Relaxed structures: In0.25Ga0.75As0.4375P0.5625/In0.25Al0.625Ga0.125As0.1875P0.8125 on GaAs(001)

Each layer is strained to the substrate's lattice, and an alloy is one quasirandom cell.

Bulk In0.25Al0.625Ga0.125As0.1875P0.8125, strained in its (001) plane (10 Al, 3 As, 2 Ga, 4 In and 13 P atoms), relaxed in r2SCAN+rVV10:
32
Lattice="7.9917 0 0 0 7.9917 0 0 0 11.084" pbc="T T T"
Al 4.056 4.007 0.634
Al 7.926 4.005 0.627
In 7.927 7.98 0.647
Al 4.065 7.982 0.654
As 1.993 4.098 1.933
P 5.992 4 2.032
As 2.094 7.895 2.081
P 5.9 0.004 2.164
Ga 5.981 2.042 3.432
Al 5.978 5.958 3.43
In 2.009 2.054 3.504
Al 2.006 5.938 3.509
P 4.015 5.89 4.795
P 7.967 5.902 4.777
P 4.118 2.093 4.879
P 7.873 2.082 4.858
Al 4.063 4.011 6.228
Ga 7.921 4.008 6.228
In 4.018 7.971 6.272
In 7.967 7.971 6.27
As 2.01 3.992 7.594
P 5.979 4.012 7.628
P 1.997 7.991 7.797
P 5.994 7.988 7.824
Al 5.98 2.046 9.015
Al 5.983 5.955 9.012
Al 2.013 2.004 9.063
Al 2.016 5.985 9.059
P 7.973 2.099 10.316
P 7.967 5.889 10.295
P 4.019 2.005 10.402
P 4.033 5.988 10.383

A superlattice of the two layers (15 Al, 16 As, 21 Ga, 12 In and 32 P atoms), relaxed in r2SCAN:
96
Lattice="7.9917 0 0 0 7.9917 0 0 0 33.5096" pbc="T T T"
Ga 0.001 4.063 0.642
Ga 4.013 7.942 0.628
Ga 7.958 7.934 0.564
Ga 3.978 4.052 0.698
P 1.974 4.108 1.996
As 1.962 7.901 1.968
As 6.016 7.877 2.016
As 6.003 4.108 2.068
In 1.93 2.041 3.45
In 6.056 1.976 3.525
Ga 1.968 5.97 3.478
Ga 6.008 6.013 3.556
P 3.982 6.063 4.812
P 7.991 5.981 4.89
As 3.969 1.907 5.014
P 0.022 2.013 5.092
Ga 7.984 4.047 6.333
Ga 0.034 7.941 6.278
Ga 3.954 7.88 6.333
In 4.019 4.083 6.39
P 1.971 7.865 7.633
P 1.882 4.103 7.721
As 6.018 7.965 7.717
P 6.121 4.008 7.806
In 1.94 1.966 9.069
Ga 6.07 2.024 9.141
Ga 1.918 6.006 9.076
Ga 6.076 5.959 9.134
As 3.978 5.985 10.421
P 0.021 6.002 10.491
As 4.07 2.005 10.556
P 7.929 1.991 10.613
Ga 0.044 4.048 11.869
Ga 3.948 4.047 11.901
Ga 4.005 7.941 11.884
Ga 7.986 7.942 11.86
P 1.999 4.093 13.249
As 5.991 4.104 13.229
As 1.993 7.899 13.277
As 6.004 7.882 13.273
In 6.014 2.013 14.74
In 1.984 2.052 14.744
Ga 2.012 5.939 14.751
Ga 5.989 5.974 14.763
P 7.978 5.896 16.055
P 4.024 5.987 16.134
P 7.987 2.091 16.273
As 4.006 1.986 16.361
Al 7.925 4.052 17.545
Al 4.064 4.088 17.582
Al 4.056 7.885 17.618
In 7.952 7.928 17.584
As 1.988 4.15 18.864
P 6.003 4.042 18.968
As 2.094 7.864 19.046
P 5.914 7.967 19.096
Ga 5.981 2.046 20.341
In 2.012 2.072 20.397
Al 5.989 5.964 20.395
Al 2.002 5.936 20.489
P 4.022 5.892 21.748
P 7.967 5.904 21.742
P 4.115 2.098 21.792
P 7.879 2.087 21.769
Al 4.066 4.004 23.161
Ga 7.922 4 23.163
In 4.017 7.984 23.203
In 7.971 7.987 23.205
As 2.012 3.989 24.525
P 5.981 4.007 24.555
P 1.998 0.003 24.734
P 5.994 0 24.755
Al 5.982 2.05 25.94
Al 5.984 5.951 25.936
Al 2.012 2.008 25.994
Al 2.013 5.982 25.99
P 7.969 2.109 27.24
P 7.962 5.884 27.228
P 4.022 2.015 27.317
P 4.035 5.982 27.306
Al 4.072 0 28.633
Al 4.055 4.002 28.647
In 7.911 7.988 28.644
Al 7.921 4.002 28.652
As 1.995 4.083 29.955
As 2.098 7.911 30.033
P 5.981 3.989 30.059
P 5.884 0.021 30.161
Al 5.961 5.973 31.41
In 2.009 2.025 31.514
Ga 5.961 2.035 31.48
Al 2.014 5.974 31.464
P 7.973 5.978 32.71
P 3.999 5.967 32.781
P 4.088 2.026 32.945
P 7.88 2.018 32.889
